Relaxed crystal structures

Ag8Cd4MnSn3Se12S4 (Cm), relaxed in r2SCAN+rVV10:
{"group": "Cm", "cell": {"a": 20.429, "b": 8.377, "c": 12.052, "beta": 125.89}, "sites": [["Ag", "4b", 0, 0.2235, 0], ["Ag", "4b", 0.0101, 0.2688, 0.5204], ["Ag", "4b", 0.245, 0.2371, 0.7538], ["Ag", "4b", 0.2532, 0.2555, 0.2527], ["Cd", "2a", 0.1247, 0, 0.3895], ["Cd", "2a", 0.3756, 0, 0.1402], ["Cd", "2a", 0.6249, 0, 0.8865], ["Cd", "2a", 0.8758, 0, 0.6369], ["Mn", "2a", 0.1214, 0, 0.8881], ["Sn", "2a", 0.373, 0, 0.6354], ["Sn", "2a", 0.6234, 0, 0.3811], ["Sn", "2a", 0.8736, 0, 0.1361], ["Se", "2a", 0.2413, 0, 0.1208], ["Se", "2a", 0.4937, 0, 0.8867], ["Se", "2a", 0.7443, 0, 0.6331], ["Se", "2a", 0.9944, 0, 0.3885], ["Se", "4b", 0.1256, 0.2546, 0.2582], ["Se", "4b", 0.1267, 0.2328, 0.7758], ["Se", "4b", 0.3752, 0.2574, 0.0098], ["Se", "4b", 0.3769, 0.2411, 0.5101], ["S", "2a", 0.0056, 0, 0.8743], ["S", "2a", 0.2535, 0, 0.635], ["S", "2a", 0.5056, 0, 0.3847], ["S", "2a", 0.7544, 0, 0.1353]]}

Ag8Cd3Sn4WSe12S4 (Cm), relaxed in r2SCAN+rVV10:
{"group": "Cm", "cell": {"a": 20.476, "b": 8.571, "c": 11.694, "beta": 123.85}, "sites": [["Ag", "4b", 0, 0.2284, 0], ["Ag", "4b", 0.015, 0.264, 0.5048], ["Ag", "4b", 0.2379, 0.2425, 0.7265], ["Ag", "4b", 0.2672, 0.2442, 0.2529], ["Cd", "2a", 0.137, 0, 0.8817], ["Cd", "2a", 0.3801, 0, 0.633], ["Cd", "2a", 0.6374, 0, 0.3833], ["Sn", "2a", 0.1427, 0, 0.3739], ["Sn", "2a", 0.4012, 0, 0.1254], ["Sn", "2a", 0.634, 0, 0.9284], ["Sn", "2a", 0.8899, 0, 0.6375], ["W", "2a", 0.8925, 0, 0.142], ["Se", "2a", 0.0143, 0, 0.373], ["Se", "2a", 0.2731, 0, 0.1313], ["Se", "2a", 0.4901, 0, 0.8922], ["Se", "2a", 0.765, 0, 0.6383], ["Se", "4b", 0.1272, 0.2685, 0.7664], ["Se", "4b", 0.135, 0.2466, 0.2429], ["Se", "4b", 0.3696, 0.2911, 0.997], ["Se", "4b", 0.3878, 0.2555, 0.5107], ["S", "2a", 0.0052, 0, 0.8714], ["S", "2a", 0.2488, 0, 0.6169], ["S", "2a", 0.5117, 0, 0.3766], ["S", "2a", 0.8022, 0, 0.1845]]}

Ag8Cd4FeSn3Se12S4 (Cm), relaxed in r2SCAN+rVV10:
{"group": "Cm", "cell": {"a": 20.4, "b": 8.338, "c": 12.17, "beta": 126.41}, "sites": [["Ag", "4b", 0, 0.2242, 0], ["Ag", "4b", 0.0105, 0.2704, 0.5185], ["Ag", "4b", 0.2445, 0.2373, 0.7519], ["Ag", "4b", 0.2537, 0.2568, 0.2529], ["Cd", "2a", 0.1252, 0, 0.3887], ["Cd", "2a", 0.3728, 0, 0.1371], ["Cd", "2a", 0.6253, 0, 0.8849], ["Cd", "2a", 0.8798, 0, 0.6413], ["Fe", "2a", 0.1224, 0, 0.8858], ["Sn", "2a", 0.3735, 0, 0.6349], ["Sn", "2a", 0.6242, 0, 0.3816], ["Sn", "2a", 0.874, 0, 0.1353], ["Se", "2a", 0.2384, 0, 0.1187], ["Se", "2a", 0.4947, 0, 0.8863], ["Se", "2a", 0.7463, 0, 0.6332], ["Se", "2a", 0.995, 0, 0.3877], ["Se", "4b", 0.1263, 0.2295, 0.7745], ["Se", "4b", 0.1262, 0.2549, 0.2588], ["Se", "4b", 0.3749, 0.2569, 0.0091], ["Se", "4b", 0.3778, 0.2419, 0.5111], ["S", "2a", 0.0105, 0, 0.8801], ["S", "2a", 0.254, 0, 0.6344], ["S", "2a", 0.5049, 0, 0.3815], ["S", "2a", 0.7545, 0, 0.1339]]}

Ag8Cd4FeSn3Se12S4 (Cm), relaxed in r2SCANh:
{"group": "Cm", "cell": {"a": 20.516, "b": 8.386, "c": 12.2, "beta": 126.24}, "sites": [["Ag", "4b", 0, 0.2261, 0], ["Ag", "4b", 0.0084, 0.2684, 0.518], ["Ag", "4b", 0.2454, 0.2378, 0.7536], ["Ag", "4b", 0.2525, 0.2561, 0.2519], ["Cd", "2a", 0.1261, 0, 0.3898], ["Cd", "2a", 0.3746, 0, 0.1395], ["Cd", "2a", 0.6267, 0, 0.8861], ["Cd", "2a", 0.8799, 0, 0.6422], ["Fe", "2a", 0.1226, 0, 0.8861], ["Sn", "2a", 0.3733, 0, 0.635], ["Sn", "2a", 0.6241, 0, 0.3828], ["Sn", "2a", 0.8746, 0, 0.1364], ["Se", "2a", 0.2395, 0, 0.1184], ["Se", "2a", 0.4946, 0, 0.8837], ["Se", "2a", 0.7457, 0, 0.6319], ["Se", "2a", 0.9951, 0, 0.3861], ["Se", "4b", 0.1261, 0.2303, 0.7745], ["Se", "4b", 0.1257, 0.2565, 0.2604], ["Se", "4b", 0.3754, 0.258, 0.0116], ["Se", "4b", 0.3763, 0.2411, 0.5116], ["S", "2a", 0.0102, 0, 0.8798], ["S", "2a", 0.2548, 0, 0.6348], ["S", "2a", 0.506, 0, 0.3836], ["S", "2a", 0.7557, 0, 0.1345]]}

Ag8Cd3Sn4VSe12S4 (Cm), relaxed in r2SCAN+rVV10:
{"group": "Cm", "cell": {"a": 20.637, "b": 8.318, "c": 12.108, "beta": 125.83}, "sites": [["Ag", "4b", 0, 0.2213, 0], ["Ag", "4b", 0.001, 0.2644, 0.4902], ["Ag", "4b", 0.2431, 0.2306, 0.7315], ["Ag", "4b", 0.246, 0.2554, 0.2464], ["Cd", "2a", 0.3718, 0, 0.1056], ["Cd", "2a", 0.6211, 0, 0.8558], ["Cd", "2a", 0.872, 0, 0.6083], ["Sn", "2a", 0.1241, 0, 0.8634], ["Sn", "2a", 0.3798, 0, 0.6232], ["Sn", "2a", 0.624, 0, 0.3605], ["Sn", "2a", 0.8661, 0, 0.1096], ["V", "2a", 0.1181, 0, 0.3389], ["Se", "2a", 0.0032, 0, 0.6142], ["Se", "2a", 0.2517, 0, 0.3785], ["Se", "2a", 0.5028, 0, 0.111], ["Se", "2a", 0.7494, 0, 0.8556], ["Se", "4b", 0.1218, 0.2396, 0.4734], ["Se", "4b", 0.1227, 0.2442, 0.9886], ["Se", "4b", 0.3704, 0.2529, 0.2381], ["Se", "4b", 0.3749, 0.2461, 0.744], ["S", "2a", 0.242, 0, 0.8635], ["S", "2a", 0.4947, 0, 0.6128], ["S", "2a", 0.7435, 0, 0.3648], ["S", "2a", 0.9911, 0, 0.128]]}

Ag8Cd4CoSn3Se12S4 (Cm), relaxed in r2SCAN+rVV10:
{"group": "Cm", "cell": {"a": 20.349, "b": 8.312, "c": 12.2, "beta": 126.63}, "sites": [["Ag", "4b", 0, 0.2208, 0], ["Ag", "4b", 0.0154, 0.2704, 0.5239], ["Ag", "4b", 0.2421, 0.2376, 0.7499], ["Ag", "4b", 0.2562, 0.2554, 0.2556], ["Cd", "2a", 0.1267, 0, 0.3892], ["Cd", "2a", 0.3731, 0, 0.1384], ["Cd", "2a", 0.6264, 0, 0.8868], ["Cd", "2a", 0.8828, 0, 0.6439], ["Co", "2a", 0.1243, 0, 0.8894], ["Sn", "2a", 0.3756, 0, 0.6373], ["Sn", "2a", 0.6258, 0, 0.3828], ["Sn", "2a", 0.875, 0, 0.136], ["Se", "2a", 0.2386, 0, 0.1189], ["Se", "2a", 0.496, 0, 0.8898], ["Se", "2a", 0.7484, 0, 0.6347], ["Se", "2a", 0.9966, 0, 0.3888], ["Se", "4b", 0.1274, 0.2551, 0.2593], ["Se", "4b", 0.1276, 0.2261, 0.7805], ["Se", "4b", 0.3745, 0.2564, 0.0082], ["Se", "4b", 0.3811, 0.2414, 0.5136], ["S", "2a", 0.0134, 0, 0.8819], ["S", "2a", 0.2554, 0, 0.6355], ["S", "2a", 0.5064, 0, 0.3832], ["S", "2a", 0.756, 0, 0.1366]]}

Ag8Cd4Sn3ReSe12S4 (Cm), relaxed in r2SCAN+rVV10:
{"group": "Cm", "cell": {"a": 20.428, "b": 8.377, "c": 12.109, "beta": 125.97}, "sites": [["Ag", "4b", 0, 0.2278, 0], ["Ag", "4b", 0.0063, 0.2671, 0.5126], ["Ag", "4b", 0.2466, 0.235, 0.7529], ["Ag", "4b", 0.2525, 0.2627, 0.2527], ["Cd", "2a", 0.1232, 0, 0.3861], ["Cd", "2a", 0.3733, 0, 0.1377], ["Cd", "2a", 0.6231, 0, 0.8815], ["Cd", "2a", 0.8741, 0, 0.6357], ["Sn", "2a", 0.3712, 0, 0.6319], ["Sn", "2a", 0.6222, 0, 0.3801], ["Sn", "2a", 0.8724, 0, 0.1323], ["Re", "2a", 0.1207, 0, 0.8857], ["Se", "2a", 0.2358, 0, 0.117], ["Se", "2a", 0.4925, 0, 0.8823], ["Se", "2a", 0.7426, 0, 0.6326], ["Se", "2a", 0.9929, 0, 0.384], ["Se", "4b", 0.1246, 0.2256, 0.7715], ["Se", "4b", 0.1249, 0.2552, 0.258], ["Se", "4b", 0.3743, 0.2564, 0.0081], ["Se", "4b", 0.3758, 0.2422, 0.5093], ["S", "2a", 0.0086, 0, 0.8774], ["S", "2a", 0.2515, 0, 0.6305], ["S", "2a", 0.5037, 0, 0.3823], ["S", "2a", 0.7523, 0, 0.1288]]}

Ag8CuCd3Sn4Se12S4 (Cm), relaxed in r2SCAN+rVV10:
{"group": "Cm", "cell": {"a": 20.391, "b": 8.282, "c": 12.28, "beta": 126.82}, "sites": [["Ag", "4b", 0, 0.2211, 0], ["Ag", "4b", 0.0082, 0.2693, 0.5012], ["Ag", "4b", 0.2425, 0.2355, 0.7355], ["Ag", "4b", 0.2514, 0.2541, 0.2522], ["Cu", "2a", 0.1219, 0, 0.3592], ["Cd", "2a", 0.3764, 0, 0.1122], ["Cd", "2a", 0.6254, 0, 0.8614], ["Cd", "2a", 0.8743, 0, 0.612], ["Sn", "2a", 0.1271, 0, 0.8672], ["Sn", "2a", 0.3738, 0, 0.6151], ["Sn", "2a", 0.6272, 0, 0.3669], ["Sn", "2a", 0.881, 0, 0.123], ["Se", "2a", 0.0058, 0, 0.6163], ["Se", "2a", 0.2442, 0, 0.3694], ["Se", "2a", 0.5064, 0, 0.1136], ["Se", "2a", 0.7584, 0, 0.8692], ["Se", "4b", 0.1254, 0.2383, 0.4769], ["Se", "4b", 0.126, 0.2443, 0.9915], ["Se", "4b", 0.3751, 0.2449, 0.7429], ["Se", "4b", 0.3768, 0.2539, 0.244], ["S", "2a", 0.0068, 0, 0.1413], ["S", "2a", 0.2463, 0, 0.8676], ["S", "2a", 0.4947, 0, 0.6169], ["S", "2a", 0.7468, 0, 0.3664]]}
